Relaxed crystal structures

RbGaS3 (P21/c), relaxed in r2SCAN+rVV10:
{"group": "P2_1/c", "cell": {"a": 7.233, "b": 11.995, "c": 6.402, "beta": 104.81}, "sites": [["Rb", "4e", 0.2615, 0.915, 0.2907], ["Ga", "4e", 0.8194, 0.7722, 0.3292], ["S", "4e", 0.9961, 0.8308, 0.6527], ["S", "4e", 0.5557, 0.6716, 0.3515], ["S", "4e", 0.6987, 0.5772, 0.6207]]}

RbPt2RhS6 (P-31m), relaxed in r2SCAN+rVV10:
{"group": "P-31m", "cell": {"a": 6.123, "c": 7.757}, "sites": [["Rb", "1b", 0, 0, 0.5], ["Rh", "1a", 0, 0, 0], ["Pt", "2c", "1/3", "2/3", 0], ["S", "6k", 0.3338, 0, 0.1586]]}

RbGaGe2S6 (P1), relaxed in r2SCAN+rVV10:
{"group": "P1", "cell": {"a": 6.363, "b": 6.273, "c": 6.348, "alpha": 100.83, "beta": 100.7, "gamma": 99.18}, "sites": [["Rb", "1a", 0, 0, 0], ["Ga", "1a", 0.6132, 0.4721, 0.1972], ["Ge", "1a", 0.1934, 0.6257, 0.4581], ["Ge", "1a", 0.4723, 0.2056, 0.6101], ["S", "1a", 0.883, 0.7445, 0.4304], ["S", "1a", 0.4248, 0.889, 0.7296], ["S", "1a", 0.7326, 0.4265, 0.8764], ["S", "1a", 0.5715, 0.1409, 0.2945], ["S", "1a", 0.2856, 0.5783, 0.1388], ["S", "1a", 0.1489, 0.3092, 0.575]]}

RbGaSn2S6 (P1), relaxed in r2SCAN+rVV10:
{"group": "P1", "cell": {"a": 6.478, "b": 6.578, "c": 6.556, "alpha": 100.3, "beta": 98.56, "gamma": 101.58}, "sites": [["Rb", "1a", 0, 0, 0], ["Ga", "1a", 0.6179, 0.4677, 0.1832], ["Sn", "1a", 0.1889, 0.6103, 0.4544], ["Sn", "1a", 0.4864, 0.2016, 0.6077], ["S", "1a", 0.8655, 0.7343, 0.419], ["S", "1a", 0.4316, 0.8768, 0.74], ["S", "1a", 0.7562, 0.4409, 0.8811], ["S", "1a", 0.5787, 0.1425, 0.2666], ["S", "1a", 0.3, 0.5629, 0.1218], ["S", "1a", 0.1329, 0.2763, 0.5673]]}
